Relaxed structures from a DFT study of N on O's site next to a vacancy of O in HfO2 (P21/c)

They can include metastable forms and reference structures, such as a clean host or a free molecule. Learned potentials proposed many of the starting structures, and made any amorphous part.

A periodic cell (Hf48NO94, charge +1), relaxed in r2SCAN:
143
Lattice="-4.2421 10.3633 -5.2226 4.2421 10.3633 5.2226 11.0983 -5.1817 -5.2226" pbc="T T T"
Hf 7.802 7.597 -8.92
O 6.215 6.53 -7.975
N 6.334 3.894 -7.849
O 6.677 9.144 -7.73
O 8.443 1.744 -7.009
O 3.369 6.918 -7.001
O 8.497 6.895 -7.027
Hf 5.105 7.992 -6.758
Hf -0.012 7.974 -6.742
Hf 5.148 2.746 -6.61
Hf 7.26 5.373 -6.37
Hf 7.33 0.187 -6.305
Hf 2.204 5.385 -6.306
Hf 2.175 10.572 -6.301
Hf 7.324 10.595 -6.323
O 3.908 4.28 -6.063
O -1.16 9.512 -6.052
O 9.052 -0.87 -6.044
O 8.991 4.311 -6.045
O 3.908 9.492 -6.05
O 9.013 9.494 -6.006
O 10.889 -3.837 -5.362
O 5.726 6.496 -5.367
O 5.78 1.304 -5.279
O 10.85 1.335 -5.333
O 0.616 6.511 -5.328
O 10.85 6.516 -5.324
O 0.619 11.709 -5.323
O 5.694 11.657 -5.34
O 10.827 11.72 -5.312
O 6.239 3.831 -5.08
O 1.114 9.023 -5.104
O 6.229 9.018 -5.118
O 8.065 0.844 -4.392
O 2.931 6.031 -4.418
O 8.029 6.042 -4.433
O -2.166 11.248 -4.436
O 2.918 11.21 -4.402
O 8.077 11.36 -4.444
Hf 4.613 10.087 -4.155
Hf 9.909 15.472 -4.211
Hf 9.79 -0.215 -4.134
Hf 4.66 4.973 -4.138
Hf 9.748 4.975 -4.146
Hf -0.462 10.144 -4.126
Hf 9.765 10.149 -4.118
Hf 6.891 2.354 -3.667
Hf 11.989 2.384 -3.702
Hf 1.741 7.538 -3.699
Hf 6.882 7.549 -3.712
Hf 11.979 7.538 -3.687
Hf 6.672 12.641 -3.735
Hf 1.751 12.737 -3.692
Hf 11.907 12.787 -3.675
O 8.618 -1.762 -3.452
O 3.496 3.467 -3.428
O 8.601 3.451 -3.417
O 3.471 8.606 -3.429
O -1.678 8.66 -3.417
O 8.583 8.661 -3.409
O 3.498 13.804 -3.424
O -1.615 13.858 -3.393
O 5.302 1.239 -2.706
O 10.417 1.276 -2.721
O 0.168 6.443 -2.718
O 5.309 6.437 -2.735
O 10.412 6.431 -2.716
O 0.184 11.62 -2.715
O 5.261 11.586 -2.742
O 10.38 11.556 -2.674
O 5.301 16.783 -2.715
O 5.804 -1.278 -2.497
O 0.686 3.934 -2.511
O 5.801 3.924 -2.489
O 10.911 3.929 -2.482
O 0.664 9.1 -2.5
O 5.791 9.11 -2.508
O 10.924 9.07 -2.484
O 0.689 14.296 -2.481
O 5.816 14.259 -2.513
O 7.64 12.168 -1.946
O 2.524 1.732 -1.835
O 7.608 1.725 -1.78
O 12.755 1.693 -1.844
O 12.763 6.831 -1.766
O 2.507 6.895 -1.815
O 7.619 6.912 -1.801
O 2.497 12.088 -1.794
O 2.497 17.279 -1.799
Hf -0.874 2.818 -1.548
Hf 4.231 2.818 -1.519
Hf 9.326 2.808 -1.536
Hf -0.918 7.991 -1.525
Hf 4.228 7.988 -1.529
Hf 9.348 7.976 -1.519
Hf -0.89 13.176 -1.502
Hf 4.193 13.188 -1.504
Hf 1.378 0.211 -1.132
Hf 1.33 5.407 -1.088
Hf 6.444 5.401 -1.091
Hf 11.556 5.354 -1.057
Hf 1.316 10.575 -1.086
Hf 6.469 10.585 -1.103
Hf 1.315 15.782 -1.065
O 3.048 4.311 -0.797
O 8.174 4.332 -0.816
O 3.038 9.479 -0.807
O 8.186 9.524 -0.828
O 3.032 14.69 -0.807
O 13.194 4.144 -0.605
O 4.876 6.531 -0.113
O 10.021 6.489 -0.105
O 4.891 11.704 -0.14
O 0.306 19.422 0.029
O 0.261 3.849 0.102
O 10.458 3.799 0.127
O 5.369 3.859 0.124
O 0.219 9.036 0.11
O 10.471 9.004 0.124
O 5.385 9.052 0.087
O 0.23 14.212 0.134
O 5.341 14.22 0.106
O 7.183 6.048 0.815
O 2.086 6.082 0.791
O 2.076 11.242 0.797
O 7.223 11.274 0.752
O 2.034 16.411 0.832
O 12.27 5.908 0.927
Hf 3.802 4.983 1.091
Hf 8.888 4.968 1.092
Hf 8.913 10.13 1.099
Hf 3.795 10.157 1.07
Hf 3.757 15.346 1.094
Hf 11.131 7.535 1.544
Hf 6.006 7.566 1.519
Hf 6.016 12.756 1.503
O 7.726 8.641 1.794
O 2.603 13.808 1.81
O 2.58 8.708 1.853
O 4.431 6.452 2.506
O 4.452 11.626 2.475
O 4.93 9.113 2.684
Hf 3.361 7.989 3.695

A periodic cell (Hf48NO94, net moment 1 μB), relaxed in r2SCAN:
143
Lattice="-4.2421 10.3633 -5.2226 4.2421 10.3633 5.2226 11.0983 -5.1817 -5.2226" pbc="T T T"
Hf 7.77 7.571 -8.921
O 6.179 6.516 -7.967
N 6.49 3.918 -7.8
O 6.673 9.135 -7.727
O 8.471 1.728 -7.013
O 3.362 6.927 -7.002
O 8.489 6.894 -7.032
Hf 5.102 7.993 -6.75
Hf 5.13 2.787 -6.692
Hf -0.015 7.984 -6.744
Hf 7.267 5.364 -6.365
Hf 7.318 0.203 -6.309
Hf 2.202 5.394 -6.309
Hf 2.188 10.578 -6.304
Hf 7.318 10.591 -6.317
O 3.911 4.303 -6.054
O 9.04 -0.873 -6.037
O 9.015 4.315 -6.042
O -1.174 9.511 -6.048
O 3.92 9.508 -6.042
O 9.021 9.492 -6.02
O 5.727 6.505 -5.354
O 10.857 -3.859 -5.34
O 5.759 1.323 -5.309
O 10.851 1.332 -5.335
O 0.619 6.516 -5.331
O 10.85 6.515 -5.329
O 0.623 11.705 -5.328
O 5.728 11.684 -5.336
O 10.835 11.709 -5.322
O 6.231 3.841 -5.083
O 1.117 9.027 -5.107
O 6.234 9.024 -5.114
O 8.056 0.854 -4.4
O 2.931 6.036 -4.412
O 8.037 6.04 -4.414
O -2.172 11.237 -4.428
O 2.928 11.222 -4.402
O 8.08 11.303 -4.43
Hf 9.78 -0.217 -4.134
Hf 4.66 4.968 -4.138
Hf 9.752 4.97 -4.142
Hf -0.46 10.143 -4.131
Hf 4.644 10.126 -4.143
Hf 9.776 10.142 -4.126
Hf 9.85 15.384 -4.15
Hf 6.881 2.365 -3.685
Hf 11.986 2.379 -3.702
Hf 1.753 7.547 -3.7
Hf 6.881 7.546 -3.711
Hf 11.982 7.541 -3.69
Hf 1.755 12.738 -3.692
Hf 6.802 12.699 -3.706
Hf 11.925 12.788 -3.672
O 8.604 -1.738 -3.435
O 8.6 3.449 -3.419
O 3.489 3.46 -3.426
O -1.645 8.64 -3.427
O 3.481 8.624 -3.43
O 8.59 8.649 -3.416
O -1.624 13.837 -3.41
O 3.486 13.815 -3.421
O 5.301 1.25 -2.715
O 10.413 1.269 -2.724
O 0.183 6.439 -2.721
O 5.306 6.438 -2.732
O 10.412 6.431 -2.718
O 0.186 11.618 -2.719
O 5.292 11.615 -2.733
O 10.394 11.568 -2.697
O 5.299 16.795 -2.719
O 5.798 -1.261 -2.497
O 0.682 3.928 -2.501
O 5.796 3.926 -2.489
O 10.91 3.926 -2.487
O 0.676 9.104 -2.5
O 5.794 9.114 -2.505
O 10.92 9.079 -2.489
O 0.682 14.292 -2.486
O 5.8 14.28 -2.502
O 7.623 12.115 -1.867
O 2.508 1.734 -1.814
O 7.609 1.73 -1.787
O 12.743 1.703 -1.829
O 2.505 6.903 -1.807
O 7.612 6.913 -1.797
O 12.746 6.861 -1.779
O 2.498 12.089 -1.795
O 2.497 17.278 -1.798
Hf -0.884 2.808 -1.531
Hf 4.226 2.813 -1.52
Hf 9.334 2.807 -1.526
Hf -0.907 7.99 -1.526
Hf 4.229 7.991 -1.53
Hf 9.342 7.982 -1.52
Hf -0.897 13.169 -1.514
Hf 4.211 13.18 -1.514
Hf 1.347 0.212 -1.11
Hf 1.328 5.403 -1.09
Hf 6.442 5.4 -1.089
Hf 11.553 5.373 -1.062
Hf 1.319 10.576 -1.086
Hf 6.457 10.589 -1.099
Hf 1.322 15.775 -1.067
O 3.049 4.316 -0.806
O 8.169 4.325 -0.813
O 3.044 9.49 -0.813
O 8.174 9.511 -0.819
O 3.04 14.685 -0.81
O 13.223 4.213 -0.699
O 4.871 6.523 -0.114
O 9.994 6.505 -0.109
O 4.877 11.701 -0.125
O 0.282 19.403 0.046
O 0.252 3.842 0.106
O 10.467 3.827 0.126
O 5.363 3.853 0.121
O 0.234 9.031 0.111
O 5.371 9.036 0.098
O 10.471 9.016 0.119
O 0.239 14.206 0.125
O 5.349 14.215 0.11
O 7.179 6.045 0.815
O 2.074 6.064 0.8
O 2.07 11.231 0.805
O 7.196 11.248 0.787
O 2.044 16.402 0.826
O 12.266 5.969 0.885
Hf 3.794 4.973 1.092
Hf 8.896 4.966 1.093
Hf 3.794 10.15 1.076
Hf 8.907 10.141 1.092
Hf 3.763 15.34 1.092
Hf 11.125 7.545 1.535
Hf 6.005 7.56 1.52
Hf 6.008 12.749 1.515
O 7.728 8.637 1.794
O 2.595 8.673 1.824
O 2.609 13.805 1.808
O 4.432 6.444 2.501
O 4.44 11.621 2.49
O 4.928 9.111 2.696
Hf 3.358 7.987 3.696

A periodic cell (Hf48NO94, charge -1), relaxed in r2SCAN:
143
Lattice="-4.2421 10.3633 -5.2226 4.2421 10.3633 5.2226 11.0983 -5.1817 -5.2226" pbc="T T T"
Hf 7.729 7.531 -8.919
N 6.643 3.986 -7.76
O 6.667 9.092 -7.725
O 8.491 1.729 -7.01
O 3.379 6.901 -7.025
O 8.473 6.903 -7.034
Hf 5.125 2.848 -6.778
Hf -0.016 7.99 -6.75
Hf 5.099 7.983 -6.748
Hf 7.301 5.371 -6.359
Hf 7.308 0.225 -6.315
Hf 2.196 5.394 -6.308
Hf 2.198 10.582 -6.311
Hf 7.309 10.575 -6.312
O -1.18 9.513 -6.053
O 9.033 -0.862 -6.039
O 3.899 4.305 -6.021
O 9.071 4.332 -6.041
O 3.928 9.513 -6.044
O 9.028 9.495 -6.033
O 5.738 6.504 -5.391
O 10.85 -3.841 -5.298
O 5.746 1.338 -5.335
O 10.853 1.336 -5.333
O 0.622 6.519 -5.335
O 10.854 6.519 -5.331
O 0.627 11.701 -5.334
O 5.733 11.693 -5.339
O 10.834 11.708 -5.329
O 6.223 3.845 -5.084
O 1.122 9.026 -5.113
O 6.231 9.021 -5.111
O 8.048 0.856 -4.404
O 8.053 6.04 -4.38
O 2.936 6.05 -4.414
O -2.166 11.224 -4.42
O 2.929 11.22 -4.403
O 8.041 11.215 -4.416
Hf 9.772 -0.225 -4.136
Hf 4.66 4.957 -4.144
Hf 9.766 4.966 -4.137
Hf -0.452 10.143 -4.137
Hf 4.66 10.146 -4.135
Hf 9.777 10.15 -4.131
Hf 9.814 15.314 -4.11
Hf 6.871 2.372 -3.704
Hf 11.986 2.373 -3.699
Hf 6.889 7.546 -3.714
Hf 1.761 7.553 -3.699
Hf 11.986 7.553 -3.696
Hf 1.757 12.738 -3.694
Hf 6.874 12.731 -3.695
Hf 11.949 12.803 -3.669
O 8.602 -1.734 -3.429
O 8.604 3.442 -3.43
O 3.479 3.462 -3.417
O -1.603 8.619 -3.44
O 3.488 8.632 -3.431
O 8.602 8.635 -3.421
O -1.628 13.827 -3.411
O 3.482 13.813 -3.427
O 8.541 13.83 -3.441
O 10.414 1.246 -2.724
O 5.299 1.258 -2.724
O 0.196 6.433 -2.722
O 5.309 6.441 -2.745
O 10.421 6.434 -2.717
O 0.186 11.615 -2.723
O 5.28 11.618 -2.72
O 10.408 11.596 -2.717
O 5.302 16.801 -2.723
O 5.799 -1.252 -2.5
O 0.68 3.924 -2.495
O 5.791 3.926 -2.49
O 10.911 3.92 -2.496
O 0.694 9.107 -2.499
O 5.799 9.113 -2.504
O 10.915 9.099 -2.496
O 0.686 14.288 -2.491
O 5.781 14.29 -2.496
O 2.499 1.733 -1.801
O 7.607 1.735 -1.793
O 12.725 1.721 -1.801
O 2.506 6.907 -1.799
O 7.605 6.921 -1.788
O 12.73 6.909 -1.792
O 2.493 12.096 -1.79
O 7.609 12.079 -1.817
O 2.498 17.281 -1.797
Hf -0.89 2.809 -1.515
Hf 4.222 2.81 -1.52
Hf 9.337 2.808 -1.525
Hf -0.889 7.991 -1.524
Hf 4.231 7.993 -1.53
Hf 9.34 7.987 -1.521
Hf -0.906 13.171 -1.528
Hf 4.22 13.172 -1.52
Hf 1.327 0.214 -1.088
Hf 1.325 5.397 -1.085
Hf 6.438 5.401 -1.092
Hf 11.569 5.391 -1.072
Hf 1.322 10.578 -1.084
Hf 6.448 10.59 -1.095
Hf 1.322 15.774 -1.069
O 3.048 4.317 -0.807
O 8.159 4.321 -0.818
O 13.28 4.311 -0.826
O 3.056 9.505 -0.82
O 8.168 9.503 -0.814
O 3.046 14.688 -0.816
O 4.868 6.517 -0.121
O 9.976 6.514 -0.109
O 4.867 11.7 -0.106
O 5.358 3.847 0.118
O 10.459 3.843 0.109
O 0.243 3.851 0.109
O 0.263 9.026 0.116
O 5.362 9.024 0.105
O 10.476 9.024 0.111
O 0.241 14.21 0.116
O 5.352 14.212 0.116
O 0.268 19.392 0.054
O 2.064 6.044 0.813
O 7.174 6.038 0.815
O 12.291 6.045 0.823
O 2.066 11.222 0.818
O 7.177 11.229 0.814
O 2.048 16.401 0.823
Hf 3.785 4.959 1.097
Hf 8.9 4.962 1.088
Hf 3.793 10.144 1.084
Hf 8.906 10.151 1.081
Hf 3.766 15.338 1.089
Hf 11.122 7.545 1.519
Hf 6.005 7.556 1.519
Hf 6.001 12.742 1.526
O 2.619 8.628 1.786
O 7.735 8.63 1.788
O 2.617 13.807 1.8
O 4.434 6.437 2.498
O 4.428 11.617 2.511
O 4.933 9.111 2.702
Hf 3.354 7.991 3.692
